Relaxed surfaces of HfNbC2 (R-3m)

Miller indices refer to the conventional cell with roughly a = 3.2 Å, c = 15.8 Å. A slab's termination, or an adsorbate's site, needn't be the most stable one. Unless it was free, the lattice is the bulk crystal's, which may come from another functional.

A (10-14) slab with S added as an adsorbate (C16Hf8Nb8S), relaxed in RPBE with the first 16 atoms held:
33
Lattice="6.4766 0 0 0 6.4908 0 0 0 21.9245" pbc="T T F"
C 0 3.325 6.24
C 3.238 3.325 6.24
Hf 1.619 1.645 6.335
Hf 4.857 1.645 6.335
C 0 6.473 6.259
C 3.238 6.473 6.259
Nb 1.619 4.904 6.437
Nb 4.857 4.904 6.437
C 1.619 1.615 8.538
C 4.857 1.615 8.538
C 1.619 4.91 8.508
C 4.857 4.91 8.508
Nb 0 0.049 8.615
Nb 3.238 0.049 8.615
Hf 0 3.236 8.603
Hf 3.238 3.236 8.603
Nb 1.619 1.581 10.815
Nb 4.857 1.596 10.79
Hf 4.857 4.909 10.819
C 0.002 0.02 10.897
C 3.236 0.02 10.897
C 0.001 3.222 10.904
C 3.237 3.222 10.904
Hf 1.619 4.899 10.862
Nb 3.286 3.169 12.958
Nb 6.429 3.169 12.958
C 1.619 1.66 13.11
C 1.619 4.766 13.146
Hf 3.245 6.485 13.145
Hf 6.47 6.485 13.146
C 4.857 1.629 13.197
C 4.857 4.761 13.166
S 1.619 5.287 14.905
